Relaxed surfaces of Rb3SmF6 (P21/c)

Miller indices refer to the conventional cell with roughly a = 6.7 Å, b = 7.0 Å, c = 11.6 Å, beta = 124.5°. A slab's termination, or an adsorbate's site, needn't be the most stable one. Unless it was free, the lattice is the bulk crystal's, which may come from another functional.

A (10-2) slab (24 F, 12 Rb and 4 Sm atoms), relaxed in r2SCAN+rVV10 with the first 14 atoms held:
40
Lattice="6.8735 0 0 0 11.5238 0 0 0 26.498" pbc="T T F"
F 4.648 3.397 11.799
Rb 3.058 5.684 11.848
F 5.662 9.159 11.799
Rb 0.379 11.446 11.848
F 3.016 0.704 12.415
F 0.421 6.466 12.415
Rb 0 3.896 13.249
Rb 3.437 9.658 13.249
F 6.453 1.325 14.083
F 3.857 7.087 14.083
Rb 3.815 2.108 14.65
Rb 6.495 7.87 14.65
F 2.225 4.394 14.699
F 1.212 10.156 14.699
Rb 6.569 0.335 8.257
F 4.733 2.469 8.798
F 6.538 9.241 8.911
F 2.07 0.519 9.445
Rb 3.794 9.349 9.533
Rb 6.462 4.33 9.641
F 1.419 6.374 9.575
F 5.074 6.682 10.1
F 4.984 0.177 10.359
Sm 3.496 1.845 10.567
Sm 0.072 7.799 10.595
F 1.685 3.144 10.937
F 1.803 9.049 11.256
F 5.24 4.504 15.242
F 5.121 10.409 15.561
Sm 0.06 0.185 15.931
Sm 3.508 5.754 15.903
F 1.548 1.853 16.139
F 1.637 6.872 16.398
F 4.856 7.179 16.923
Rb 3.026 9.224 16.857
Rb 0.357 4.204 16.965
F 5.506 1.51 17.053
F 3.101 4.312 17.587
F 1.296 11.084 17.7
Rb 3.132 1.694 18.241

A (001) slab (24 F, 12 Rb and 4 Sm atoms), relaxed in r2SCAN+rVV10:
40
Lattice="6.5769 0 0 0 6.8735 0 0 0 34.3679" pbc="T T F"
F 0.81 0.412 8.123
Rb 3.331 6.539 8.196
F 5.311 5.232 9.546
F 4.664 1.184 9.923
Sm 0.032 0.091 10.165
Rb 3.398 3.463 10.349
F 1.866 5.676 10.494
F 1.278 1.772 11.004
F 5.996 6.434 12.27
Rb 3.315 0.32 12.454
Rb 0.281 3.812 12.594
F 4.248 2.961 12.823
F 2.367 5.187 14.107
F 1.657 2.231 14.451
Rb 0.233 6.853 14.844
Sm 3.501 3.407 14.889
F 5.304 4.657 15.326
F 4.654 1.608 15.58
F 2.784 3.861 16.956
Rb 0.155 3.036 17.099
Rb 3.756 6.472 17.269
F 1.127 0.424 17.412
F 5.833 5.045 18.788
F 5.184 1.22 19.042
Rb 3.678 3.416 19.523
Sm 0.41 6.844 19.479
F 2.254 5.667 19.917
F 1.544 1.75 20.261
F 6.24 6.398 21.545
Rb 3.63 0.375 21.774
Rb 0.596 3.757 21.914
F 4.491 2.997 22.098
F 2.633 5.209 23.364
F 2.045 2.24 23.874
Rb 0.512 0.026 24.019
Sm 3.878 3.528 24.203
F 5.824 4.621 24.445
F 5.177 1.795 24.822
Rb 0.58 3.102 26.172
F 3.101 3.849 26.245

A (10-1) slab (24 F, 12 Rb and 4 Sm atoms), relaxed in r2SCAN+rVV10 with the first 16 atoms held:
40
Lattice="6.8735 0 0 0 9.288 0 0 0 29.3865" pbc="T T F"
F 6.453 6.701 12.268
Rb 3.058 2.268 12.919
Rb 0 0 13.05
Sm 0 4.644 13.05
Rb 3.815 7.02 13.18
F 0.421 2.587 13.831
F 1.817 5.365 14.165
F 2.225 8.87 14.525
F 5.662 5.15 14.862
F 5.254 8.655 15.221
F 3.857 2.145 15.555
Rb 0.379 7 16.206
Sm 3.437 0.088 16.337
Rb 3.437 4.732 16.337
Rb 6.495 2.464 16.467
F 3.016 7.319 17.119
F 1.702 9.045 8.417
F 5.33 8.648 8.86
F 4.011 2.074 9.267
Rb 6.772 1.691 9.372
Rb 0.341 7.018 9.714
Sm 3.419 9.259 9.792
Rb 3.431 4.548 9.966
F 2.997 7.131 10.442
F 0.965 4.21 11.027
F 1.712 0.732 11.083
F 4.53 0.237 11.719
F 4.874 4.171 12.13
F 1.437 0.561 17.256
F 1.093 4.495 17.667
F 5.149 4 18.304
F 4.402 0.522 18.36
F 6.434 6.889 18.945
Rb 6.868 0.184 19.421
Sm 6.855 4.761 19.594
Rb 3.778 7.002 19.673
Rb 3.335 3.041 20.015
F 0.575 2.658 20.12
F 1.893 5.372 20.527
F 5.139 4.975 20.969

A (010) slab (24 F, 12 Rb and 4 Sm atoms), relaxed in r2SCAN+rVV10 with the first 16 atoms held:
40
Lattice="6.5769 0 0 -0.249 9.2847 0 0 0 29.8442" pbc="T T F"
F 5.726 2.565 12.783
Rb 3.234 6.913 12.825
Rb 0 0 13.204
Sm -0.124 4.642 13.204
Rb 3.094 2.372 13.582
F 0.602 6.72 13.624
F 4.627 5.1 14.415
F 4.174 8.594 14.824
F 1.01 3.951 15.021
F 1.463 0.457 15.429
F 4.015 2.077 16.22
Rb 6.258 7.014 16.262
Sm 3.288 0 16.64
Rb 3.164 4.642 16.64
Rb 0.07 2.27 17.019
F 2.313 7.207 17.061
F 3.896 7.869 8.336
F 1.153 0.248 8.785
F 3.839 2.091 9.391
Rb 6.193 7.246 9.485
Rb 3.182 4.774 9.741
Sm 2.888 9.255 9.72
Rb 6.468 2.089 10.238
F 2.118 7.221 10.43
F 4.716 8.948 11.038
F 5.307 5.283 11.349
F 2.094 0.689 11.606
F 1.657 4.183 11.906
F 4.821 8.825 17.938
F 5.258 5.331 18.238
F 2.143 0.641 18.495
F 1.552 4.306 18.806
F 5.531 2.579 19.414
Rb 3.055 6.731 19.606
Rb 0.018 0.132 20.103
Sm 6.301 4.613 20.124
Rb 3.029 2.603 20.359
F 0.426 6.733 20.453
F 4.317 4.89 21.059
F 0.732 3.227 21.508

A (11-1) slab (36 F, 18 Rb and 6 Sm atoms), relaxed in r2SCAN+rVV10:
60
Lattice="9.288 0 0 0.1763 9.5116 0 0 0 29.8184" pbc="T T F"
F 8.345 4.519 8.049
F 4.513 0.803 8.202
Rb 6.714 2.363 8.4
Rb 7.139 6.973 8.352
F 7.086 9.381 9.535
F 4.736 7.34 9.69
F 0.359 6.836 9.75
F 2.078 3.906 9.985
Rb 0.248 0.008 10.099
Sm 9.293 4.647 10.079
Sm 4.908 9.495 10.222
Rb 4.563 4.741 10.314
F 8.627 2.531 10.434
F 7.172 5.281 10.554
F 5.122 2.141 10.795
F 2.699 0.085 11.139
F 0.423 5.044 12.252
Rb 2.251 7.128 12.262
F 5.724 9.031 12.269
Rb 2.474 2.555 12.409
Rb 7.109 1.903 12.67
F 9.189 8.939 12.724
Rb 7.276 6.82 12.838
F 3.94 5.042 12.897
F 6.853 4.282 14.012
F 0.782 1.884 14.506
F 4.242 2.421 14.538
F 2.313 8.451 14.661
Rb 0.176 4.544 14.909
Sm 4.82 4.544 14.909
Sm 0.264 9.3 14.909
Rb 4.908 9.3 14.909
F 7.327 0.638 15.158
F 5.399 6.668 15.281
F 8.859 7.205 15.313
F 2.787 4.807 15.806
F 5.7 4.047 16.921
Rb 2.365 2.268 16.981
F 0.451 0.15 17.094
Rb 2.531 7.186 17.149
Rb 7.167 6.534 17.41
F 3.917 0.058 17.55
Rb 7.389 1.961 17.556
F 9.218 4.045 17.566
F 6.942 9.004 18.679
F 4.519 6.948 19.023
F 2.468 3.808 19.265
F 1.014 6.558 19.384
Rb 5.078 4.348 19.505
Sm 4.909 9.106 19.596
Sm 0.347 4.441 19.739
Rb 9.393 9.08 19.719
F 7.563 5.183 19.834
F 4.905 1.749 20.129
F 9.282 2.253 20.068
F 2.731 9.219 20.283
Rb 2.926 6.726 21.418
Rb 2.502 2.116 21.466
F 5.128 8.286 21.616
F 1.295 4.57 21.77

A (011) slab (24 F, 12 Rb and 4 Sm atoms), relaxed in r2SCAN+rVV10 with the first 18 atoms held:
40
Lattice="6.5769 0 0 -0.249 11.5521 0 0 0 26.9488" pbc="T T F"
F 4.627 8.909 11.414
F 5.726 5.901 11.61
F 2.154 3.681 11.761
Rb 6.258 11.547 11.759
F 5.114 2.398 11.958
F 2.562 0.625 12.286
Rb 3.094 6.221 12.367
F 1.01 8.347 12.584
Rb 0 4.09 13.474
Rb 3.164 9.866 13.474
F 5.318 11.385 14.365
Rb 3.483 1.958 14.581
F 4.015 7.554 14.663
F 1.463 5.781 14.991
F 4.423 4.498 15.187
Rb 0.07 8.185 15.19
F 0.851 2.279 15.339
F 1.701 10.822 15.535
Rb 6.14 0.439 8.272
F 5.273 7.301 8.909
F 4.585 2.684 8.991
Rb 3.127 9.01 9.215
F 1.373 1.806 9.54
Rb 0.116 4.284 9.681
F 0.463 9.787 9.676
F 4.17 0.04 9.948
F 1.688 6.769 10
Sm 3.296 1.997 10.687
Sm -0.144 7.837 10.698
Sm 0.127 0.348 16.243
Sm 3.308 6.166 16.267
Rb -0.011 4.293 17.001
F 5.005 1.607 17.059
F 2.083 7.778 17.136
F 5.578 10.087 17.111
F 5.201 6.535 17.312
F 2.584 4.61 17.744
Rb 3.016 10.091 17.767
F 1.424 0.753 18.06
Rb 3.268 2.408 18.814

A (111) slab (48 F, 24 Rb and 8 Sm atoms), relaxed in r2SCAN+rVV10 with the first 34 atoms held:
80
Lattice="9.5132 0 0 -0.5915 13.1584 0 0 0 29.8681" pbc="T T F"
F 9.057 7.592 12.361
F 1.879 9.654 12.594
Rb 2.086 6.563 12.97
F 2.135 2.26 13.076
Rb 6.66 6.5 13.176
Sm 0.038 3.057 13.258
Rb 4.794 3.057 13.258
Sm -0.258 9.636 13.258
Rb 4.498 9.636 13.258
Rb 2.337 12.772 13.339
F 7.454 3.853 13.439
Rb 6.911 12.708 13.545
F 7.118 9.618 13.921
F -0.06 11.68 14.154
F 0.844 4.688 14.564
F 4.18 7.252 14.656
F 5.39 0.895 14.765
F 9.164 1.851 15.103
F 0.27 8.652 15.212
F 3.606 11.216 15.304
F 4.51 4.225 15.714
F 6.845 6.287 15.947
Rb 7.052 3.196 16.323
F 6.51 12.051 16.429
Rb 2.113 3.133 16.529
Rb -0.049 6.269 16.611
Sm 4.708 6.269 16.611
Rb -0.344 12.848 16.611
Sm 4.412 12.848 16.611
Rb 7.303 9.404 16.692
F 2.907 0.486 16.792
Rb 2.364 9.341 16.898
F 2.571 6.25 17.274
F 4.906 8.312 17.507
F 4.101 10.932 8.73
F 6.472 7.447 8.812
F 2.89 0.835 8.908
F 4.866 4.234 8.894
F 6.745 0.074 9.319
F 2.684 6.602 9.554
Sm 4.92 6.221 9.843
Rb 6.395 10.017 9.805
Sm 3.982 12.856 9.837
Rb 9.102 6.421 9.894
Rb 2.39 9.349 9.994
Rb -0.243 12.929 9.994
Rb 6.965 2.766 10.157
Rb 2.71 3.236 10.201
F 6.825 5.406 10.727
F 2.134 11.964 10.781
F 4.729 1.55 11.102
F 4.771 8.131 11.076
F 8.642 10.55 11.282
F 0.44 4.303 11.417
F 4.878 11.808 11.645
F 4.187 5.253 11.744
F 8.804 1.422 11.892
F 5.75 1.323 17.976
F 0.263 10.652 18.124
F 9.085 4.096 18.223
F 4.01 11.602 18.451
F 5.321 5.354 18.586
F 0.313 1.196 18.766
F -0.321 7.773 18.792
F 2.316 3.941 19.087
F 7.138 10.499 19.141
Rb 1.74 12.669 19.667
Rb 6.998 13.138 19.711
Rb 4.693 2.975 19.874
Rb 2.06 6.556 19.874
Sm 0.468 3.049 20.031
Rb 4.861 9.484 19.974
Sm 9.043 9.683 20.025
Rb 7.568 5.887 20.063
F 1.766 9.302 20.314
F 7.81 2.672 20.549
F 2.151 1.911 20.96
F -0.416 11.67 20.974
F 0.349 4.972 21.138
F 7.491 8.457 21.056

A (11-3) slab (48 F, 24 Rb and 8 Sm atoms), relaxed in r2SCAN+rVV10 with the first 34 atoms held:
80
Lattice="9.5132 0 0 0.2472 13.4157 0 0 0 29.8941" pbc="T T F"
F 9.318 8.161 12.365
F 7.626 3.593 12.502
Rb 7.224 6.491 13.092
Rb 2.285 6.699 13.151
Sm 0.21 3.43 13.303
Rb 4.966 3.43 13.303
F 2.471 9.474 13.3
Sm 0.333 10.138 13.303
Rb 5.09 10.138 13.303
F 7.709 10.802 13.306
Rb 7.647 0.161 13.455
Rb 2.709 0.369 13.513
F 2.307 3.267 14.104
F 0.862 12.115 14.241
F 5.251 1.001 14.527
F 9.336 5.303 14.465
F 5.982 8.129 14.93
F 8.917 2.161 14.964
F 5.562 4.987 15.429
F 9.648 9.289 15.367
F 4.771 11.591 15.654
F 3.079 7.024 15.791
Rb 2.677 9.921 16.381
Rb 7.251 10.129 16.44
Rb 0.296 0.152 16.591
Sm 5.052 0.152 16.591
F 2.915 0.816 16.594
Rb 0.419 6.86 16.591
Sm 5.176 6.86 16.591
F 7.437 12.904 16.588
Rb 3.1 3.591 16.743
Rb 7.675 3.799 16.802
F 7.273 6.697 17.392
F 5.581 2.129 17.529
F 6.152 1.213 8.615
F 5.174 8.476 8.748
F 5.225 11.443 9
F 4.468 4.811 9.079
F 2.754 0.444 9.46
Rb 6.697 3.431 9.918
Rb 0.326 13.28 10.023
Sm 5.172 13.402 9.96
Rb 2.624 3.138 10.068
F 7.094 6.143 10.111
Rb 0.165 6.816 10.074
Sm 4.91 6.764 10.052
Rb 3.197 10.096 10.169
F 2.751 7.382 10.347
Rb 7.195 10.11 10.253
F 7.21 12.894 10.86
F 0.525 10.826 11.135
F 4.694 1.872 11.205
F 5.635 8.315 11.525
F 0.911 4.692 11.564
F 4.287 12.209 11.699
F 0.594 1.614 12.018
F 4.596 5.674 12.001
F 0.79 4.616 17.893
F 4.792 8.676 17.876
F 1.346 11.497 18.195
F 4.474 5.598 18.33
F 9.264 1.975 18.369
F 0.692 8.419 18.689
F 5.108 12.88 18.759
F 7.936 10.812 19.034
F 2.634 2.908 19.547
Rb 7.704 0.18 19.641
Rb 2.189 0.194 19.725
Sm 0.475 3.526 19.842
Rb 5.22 3.474 19.82
F 7.805 4.147 19.783
Rb 2.761 7.152 19.826
Sm 0.461 10.304 19.934
Rb 5.307 10.426 19.871
Rb 8.202 6.859 19.976
F 2.632 9.846 20.434
F 0.917 5.479 20.815
F 0.408 12.263 20.894
F 0.211 1.815 21.146
F 8.747 9.078 21.279

A (100) slab (24 F, 12 Rb and 4 Sm atoms), relaxed in r2SCAN+rVV10 with the first 14 atoms held:
40
Lattice="6.8735 0 0 0 11.236 0 0 0 26.7694" pbc="T T F"
F 1.817 3.698 11.994
F 1.62 9.316 11.994
Rb 3.815 5.617 12.164
Rb 6.495 11.235 12.164
F 5.662 3.116 12.433
F 4.648 8.734 12.433
Rb 3.437 1.914 13.385
Rb 0 7.532 13.385
F 1.212 0.712 14.336
F 2.225 6.33 14.336
Rb 0.379 3.829 14.606
Rb 3.058 9.447 14.606
F 5.057 0.13 14.775
F 5.254 5.748 14.775
Rb 3.611 5.855 8.42
F 1.413 4.35 8.975
F 4.635 8.466 8.998
F 2.018 10.173 9.145
Rb 2.908 1.815 9.322
F 4.909 3.846 9.517
Rb 0.251 8.052 9.553
F 0.368 1.671 10.182
F 2.594 7.194 10.42
Sm 6.871 3.796 10.635
Sm 3.377 9.308 10.639
F 6.364 5.955 11.121
F 3.973 0.163 11.179
F 2.927 3.491 15.648
F 0.536 9.283 15.59
Sm 6.814 0.138 16.131
Sm 3.434 5.65 16.134
F 6.031 2.252 16.35
F 3.805 7.775 16.587
Rb 3.687 1.394 17.216
F 1.472 5.6 17.252
Rb 6.345 7.631 17.447
F 5.455 10.509 17.624
F 1.199 0.98 17.771
F 4.85 5.096 17.794
Rb 0.174 3.591 18.349

A (110) slab (36 F, 18 Rb and 6 Sm atoms), relaxed in r2SCAN+rVV10 with the first 27 atoms held:
60
Lattice="9.5132 0 0 4.3748 10.3494 0 0 0 30.8621" pbc="T T F"
F 5.079 4.25 12.404
F 2.743 2.223 12.852
Rb 11.599 9.375 12.941
Rb 6.66 9.382 13.157
F 8.745 4.184 13.642
F 9.318 0.224 14.314
Rb 4.794 6.151 14.35
Sm 9.551 6.151 14.35
F 7.454 6.964 14.264
F 5.409 1.729 14.386
F 11.648 5.338 14.436
F 10.357 8.118 15.057
Rb 2.928 2.92 15.542
Rb 7.503 2.926 15.758
F 6.845 10.078 15.848
F 4.51 8.052 16.295
F 5.39 4.594 16.476
F 9.164 5.608 16.486
Sm 4.708 10.276 16.481
Rb 9.465 10.276 16.481
F 10.045 2.15 16.667
F 7.709 0.124 17.115
Rb 7.052 7.276 17.204
Rb 11.626 7.283 17.42
F 4.198 2.084 17.905
F 2.907 4.864 18.527
F 9.146 8.474 18.577
F 4.178 9.394 8.175
Rb 7.583 0.81 9.293
F 4.692 6.079 9.754
Sm 4.55 8.276 10.011
F 4.924 1.349 10.08
Rb 9.195 8.867 10.071
F 11.81 8.356 10.251
F 6.738 8.173 10.522
F 4.474 10.285 10.993
Rb 2.706 5.458 11.509
Rb 7.083 5.645 11.466
F 7.111 1.838 11.808
Sm 4.918 1.99 12.223
F 9.745 6.643 12.152
F 4.303 7.645 12.212
Rb 9.681 2.085 12.448
F 9.078 10.114 12.414
F 7.106 3.22 18.621
Rb 9.758 4.041 18.553
Sm 5.009 4.052 18.647
F 5.207 10.205 18.71
F 5.554 6.111 19.297
Rb 7.756 0.792 19.69
F 11.911 8.311 19.965
Rb 3.219 0.857 20.07
F 9.825 6.033 20.199
F 4.244 3.389 20.627
Rb 5.064 8.286 20.642
Sm 9.736 8.195 20.776
F 5.606 0.058 20.884
F 7.598 8.664 21.232
Rb 2.708 5.56 21.291
F 10.824 7.483 22.537

A (11-2) slab (36 F, 18 Rb and 6 Sm atoms), relaxed in r2SCAN+rVV10 with the first 25 atoms held:
60
Lattice="9.5132 0 0 -4.719 10.5133 0 0 0 29.7765" pbc="T T F"
F 5.563 1.725 12.655
Rb -2.038 7.361 12.958
F 2.659 0.406 13.127
Rb 2.536 7.54 13.079
F 0.442 5.726 13.247
F -0.284 2.69 13.433
Rb 0 0 13.837
Sm 4.757 0 13.837
F 5.079 7.823 14.24
F 4.352 4.787 14.426
F 2.135 10.108 14.546
Rb 2.258 2.973 14.594
Rb 6.832 3.152 14.715
F -0.769 8.788 15.018
F 4.37 1.415 15.527
F -2.496 5.742 15.725
Rb 0.124 6.371 15.935
Sm 4.88 6.371 15.935
F 2.743 7.001 16.145
F 0.596 0.814 16.343
F 1.016 3.954 16.852
Rb 2.928 9.59 17.155
F 7.626 2.635 17.324
Rb -2.01 9.769 17.276
F 5.409 7.955 17.444
F 5.07 6.308 8.343
F -3.564 9.743 8.597
Rb 7.226 5.053 9.09
F 2.734 8.784 9.298
Rb 0.097 8.177 9.526
Sm 4.872 8.105 9.602
F 0.133 5.63 10.098
F -0.661 2.627 10.234
F -2.495 7.576 10.248
Rb 1.759 0.948 10.513
Rb 7.21 0.556 10.751
F 4.291 6.745 11.279
F 4.691 9.666 11.302
F 2.095 3.391 11.747
Sm -0.005 4.146 11.747
Rb 4.643 4.221 11.786
F 7.324 4.653 11.973
F 0.48 9.246 12.021
F 4.757 5.081 17.809
Sm 0.224 2.234 18.042
Rb 4.973 2.306 18.017
F -0.319 7.36 18.331
F 0.504 10.191 18.378
F 2.378 2.116 18.741
Rb -2.071 5.397 18.698
Rb 1.955 5.528 19.016
F 0.052 0.416 19.348
F 2.412 8.249 19.521
F -0.143 3.754 19.596
Rb 4.948 8.341 20.046
F -2.002 8.954 20.045
Sm 0.265 8.702 20.076
Rb 2.329 0.891 21.103
F 0.436 6.786 21.091
F 0.058 10.428 21.44

A (11-1) slab (36 F, 18 Rb and 6 Sm atoms), relaxed in r2SCAN+rVV10:
60
Lattice="9.288 0 0 0.1763 9.5116 0 0 0 30.4881" pbc="T T F"
F 0.128 3.526 8.299
Rb 3.176 6.168 8.575
F 3.976 8.692 8.677
Rb 7.159 2.182 8.884
F 7.189 9.129 9.774
F 0.926 6.431 10.102
Rb 0.665 9.127 10.249
F 2.644 4.029 10.304
Sm 0.417 4.243 10.355
F 7.497 4.586 10.411
Sm 5.088 8.959 10.576
F 5.259 1.661 10.821
F 4.663 6.754 10.757
F 9.242 2.14 11.024
Rb 5.077 4.232 11.452
F 3.091 9.291 11.539
F 0.54 4.66 12.57
Rb 2.419 6.802 12.582
F 5.969 8.648 12.622
Rb 7.715 6.559 12.666
Rb 2.456 2.117 12.778
Rb 7.234 1.527 12.958
F 0.182 8.749 13.008
F 3.503 4.616 13.664
F 6.696 4.268 13.778
F 4.751 2.039 14.449
F 1.072 1.461 15.117
F 2.469 7.973 15.071
Rb 0.353 4.122 15.244
Sm 4.997 4.122 15.244
Sm 0.441 8.877 15.244
Rb 5.085 8.877 15.244
F 7.524 0.271 15.417
F 8.921 6.782 15.371
F 5.242 6.204 16.04
F 3.298 3.976 16.71
F 6.491 3.628 16.824
Rb 2.759 6.717 17.53
F 0.7 9.006 17.48
Rb 7.537 6.126 17.71
Rb 2.278 1.684 17.822
Rb 7.574 1.441 17.906
F 0.165 3.583 17.918
F 4.201 9.107 17.866
F 7.079 8.464 18.949
Rb 4.916 4.012 19.036
F 0.751 6.103 19.464
F 5.33 1.49 19.731
F 4.735 6.582 19.667
Sm 5.081 8.796 19.912
F 2.496 3.658 20.077
Sm 0.288 4 20.133
F 7.349 4.214 20.184
Rb 0.216 8.628 20.239
F 9.067 1.813 20.386
F 2.98 8.626 20.714
Rb 2.835 6.061 21.605
F 6.193 9.063 21.811
Rb 6.817 2.075 21.913
F 0.577 4.718 22.189

A (11-3) slab (48 F, 24 Rb and 8 Sm atoms), relaxed in r2SCAN+rVV10 with the first 30 atoms held:
80
Lattice="9.5132 0 0 0.2472 13.4157 0 0 0 29.0892" pbc="T T F"
Rb 2.677 9.921 12.69
Rb 7.251 10.129 12.748
Rb 0.296 0.152 12.9
Sm 5.052 0.152 12.9
F 2.915 0.816 12.903
Rb 0.419 6.86 12.9
Sm 5.176 6.86 12.9
F 7.437 12.904 12.897
Rb 3.1 3.591 13.052
Rb 7.675 3.799 13.111
F 7.273 6.697 13.701
F 5.581 2.129 13.838
F 0.704 4.431 14.125
F 4.79 8.733 14.063
F 1.435 11.559 14.527
F 4.37 5.591 14.562
F 1.015 8.417 15.027
F 5.101 12.719 14.964
F 9.49 1.606 15.251
F 8.045 10.454 15.388
Rb 2.457 0.143 16.037
Rb 7.643 13.351 15.979
F 2.643 2.919 16.186
Sm 0.505 3.582 16.189
Rb 5.262 3.582 16.189
F 7.881 4.246 16.192
Sm 0.629 10.29 16.189
Rb 5.386 10.29 16.189
Rb 8.067 7.021 16.341
Rb 3.128 7.229 16.399
F 0.495 5.115 8.181
F 0.466 1.485 8.633
F 9.361 8.409 8.587
F 4.844 6.714 8.907
F 7.49 3.383 9.128
Rb 7.524 6.436 9.187
Rb 2.218 6.838 9.339
Rb 4.898 3.938 9.474
Rb 5.096 9.466 9.484
Sm 0.164 3.469 9.59
F 2.374 9.789 9.669
F 7.612 10.903 9.672
Rb 7.637 0.426 9.846
Sm 0.191 10.19 9.767
Rb 2.562 0.544 10.052
F 2.339 3.38 10.254
F 0.716 12.247 10.404
F 5.151 1.114 10.85
F 9.211 5.182 10.986
F 6.287 8.039 11.335
F 9.125 2.2 11.385
F 9.636 9.338 11.728
F 5.379 4.886 11.889
F 4.766 11.614 11.891
F 3.122 7.22 12.021
F 2.683 9.931 17.068
F 1.039 5.537 17.198
F 0.426 12.265 17.2
F 5.682 7.813 17.362
F 5.946 1.535 17.704
F 9.031 9.112 17.754
F 6.107 11.969 18.103
F 0.407 2.621 18.24
F 5.089 4.903 18.685
F 3.218 0.355 18.835
Rb 2.996 3.191 19.037
Rb 7.434 3.309 19.243
Sm 5.614 6.96 19.322
F 7.707 6.248 19.417
F 3.431 7.361 19.42
Sm 5.394 0.266 19.5
Rb 0.709 7.685 19.605
Rb 0.907 13.213 19.616
Rb 3.587 10.313 19.751
Rb 7.795 10.715 19.902
F 7.581 0.352 19.961
F 0.961 10.436 20.183
F 5.092 2.25 20.456
F 5.958 8.742 20.502
F 5.31 12.035 20.908

A (110) slab (36 F, 18 Rb and 6 Sm atoms), relaxed in r2SCAN+rVV10 with the first 26 atoms held:
60
Lattice="9.5132 0 0 4.3748 10.3494 0 0 0 29.4332" pbc="T T F"
F 8.745 4.184 12.213
F 7.454 6.964 12.835
F 9.318 0.224 12.885
Rb 4.794 6.151 12.921
Sm 9.551 6.151 12.921
F 5.409 1.729 12.957
F 11.648 5.338 13.007
F 10.357 8.118 13.629
Rb 2.928 2.92 14.114
Rb 7.503 2.926 14.329
F 6.845 10.078 14.419
F 4.51 8.052 14.866
F 5.39 4.594 15.047
F 9.164 5.608 15.057
Sm 4.708 10.276 15.052
Rb 9.465 10.276 15.052
F 10.045 2.15 15.238
F 7.709 0.124 15.686
Rb 7.052 7.276 15.776
Rb 11.626 7.283 15.991
F 4.198 2.084 16.476
F 2.907 4.864 17.098
F 9.146 8.474 17.148
Sm 5.004 4.051 17.184
Rb 9.76 4.051 17.184
F 5.236 9.979 17.22
F 12.094 8.125 7.858
F 4.79 5.786 8.628
Rb 9.441 8.275 8.616
Sm 4.517 7.933 8.838
F 6.748 7.893 9.008
F 3.58 2.54 9.069
F 4.597 9.891 9.829
Rb 7.105 5.076 10.038
Rb 2.598 4.881 10.064
F 6.955 2.114 10.202
F 9.197 10.063 10.549
F 9.762 6.497 10.677
Sm 4.796 1.959 10.783
Rb 9.645 2.006 10.823
F 3.698 7.378 10.76
F 4.911 4.133 11.282
Rb 11.647 9.49 11.627
F 2.712 1.832 11.684
Rb 6.725 9.421 11.714
F 7.12 3.36 17.429
F 5.765 6.073 17.829
Rb 7.913 0.907 18.399
F 11.855 8.476 18.431
Rb 2.906 0.968 18.647
F 9.533 6.041 18.837
Rb 4.889 8.17 19.195
F 10.241 2.521 19.347
Sm 9.766 8.249 19.31
F 4.686 3.821 19.384
F 5.411 0.113 19.497
Rb 7.282 5.13 19.876
F 7.577 8.065 19.897
Rb 2.154 4.795 20.039
F 10.929 7.314 20.939

A (011) slab (24 F, 12 Rb and 4 Sm atoms), relaxed in r2SCAN+rVV10 with the first 13 atoms held:
40
Lattice="6.5769 0 0 -0.249 11.5521 0 0 0 26.7325" pbc="T T F"
F 1.259 0.884 11.477
Rb 3.413 2.403 12.367
Rb 0 8.18 12.367
F 5.567 3.923 13.258
Rb 3.483 6.048 13.474
F 4.264 0.092 13.555
F 1.463 9.871 13.884
Rb 0.319 0.722 14.083
F 4.423 8.588 14.08
F 0.851 6.368 14.232
F 1.95 3.36 14.428
Sm 0.124 4.448 15.13
Sm 3.288 10.224 15.13
F 0.541 10.88 8.144
Rb 3.154 2.963 8.317
F 4.577 5.25 8.37
Rb 6.299 8.265 8.393
F 1.285 6.094 8.675
F 0.584 2.398 8.856
F 3.606 8.503 8.86
Sm 3.235 6.469 9.635
Sm 6.566 0.48 9.75
F 4.482 1.145 9.985
Rb -0.04 4.491 10.489
F 5.813 10.057 10.615
F 2.813 4.48 10.704
F 5.025 6.62 10.975
Rb 3.13 10.107 11.26
F 2.29 7.487 11.379
F 4.879 5.513 15.931
Rb -0.133 8.101 15.962
F 5.279 10.678 16.031
F 5.995 2.564 16.07
F 2.409 0.342 16.151
Rb 3.369 2.867 16.595
F 1.498 4.996 16.834
F 2.335 9.003 16.763
Rb 3.478 6.869 17.873
Rb 0.389 10.692 18.038
F 5.558 8.466 18.408

A (10-2) slab (36 F, 18 Rb and 6 Sm atoms), relaxed in r2SCAN+rVV10 with the first 26 atoms held:
60
Lattice="6.8735 0 0 0 11.5238 0 0 0 31.797" pbc="T T F"
F 3.016 0.704 12.415
F 0.421 6.466 12.415
Rb 0 3.896 13.249
Rb 3.437 9.658 13.249
F 6.453 1.325 14.083
F 3.857 7.087 14.083
Rb 3.815 2.108 14.65
Rb 6.495 7.87 14.65
F 2.225 4.394 14.699
F 1.212 10.156 14.699
F 5.254 4.615 15.394
F 5.057 10.377 15.394
Sm 0 0.082 15.898
Sm 3.437 5.844 15.898
F 1.817 1.31 16.403
F 1.62 7.072 16.403
F 5.662 1.531 17.098
Rb 0.379 3.818 17.147
F 4.648 7.293 17.098
Rb 3.058 9.579 17.147
F 3.016 4.6 17.714
F 0.421 10.362 17.714
Rb 3.437 2.029 18.548
Rb 0 7.791 18.548
F 6.453 5.221 19.382
F 3.857 10.983 19.382
Rb 6.591 0.286 8.301
F 4.731 2.338 8.724
F 6.467 9.223 8.951
F 2.131 0.337 9.397
Rb 3.738 9.317 9.473
Rb 6.434 4.278 9.556
F 1.373 6.344 9.591
F 5.051 6.662 10.079
F 5.007 0.079 10.418
Sm 3.492 1.738 10.506
Sm 0.039 7.782 10.62
F 1.679 3.056 10.846
F 1.811 9.001 11.224
F 4.689 3.315 11.607
Rb 3.075 5.664 11.77
F 5.745 9.028 12.049
Rb 0.391 11.338 11.981
F 2.308 8.421 19.748
Rb 3.827 6.111 19.816
Rb 6.512 0.261 20.027
F 1.252 2.61 20.19
F 5.248 8.448 20.573
F 5.116 2.869 20.951
Sm 3.475 9.667 21.177
Sm 0.056 4.187 21.291
F 1.57 5.847 21.379
F 1.614 10.787 21.718
Rb 2.998 1.647 22.241
F 4.81 11.105 22.206
Rb 0.301 8.132 22.324
F 5.568 5.588 22.4
F 3.03 8.226 22.846
F 1.295 3.587 23.073
Rb 3.155 5.639 23.496
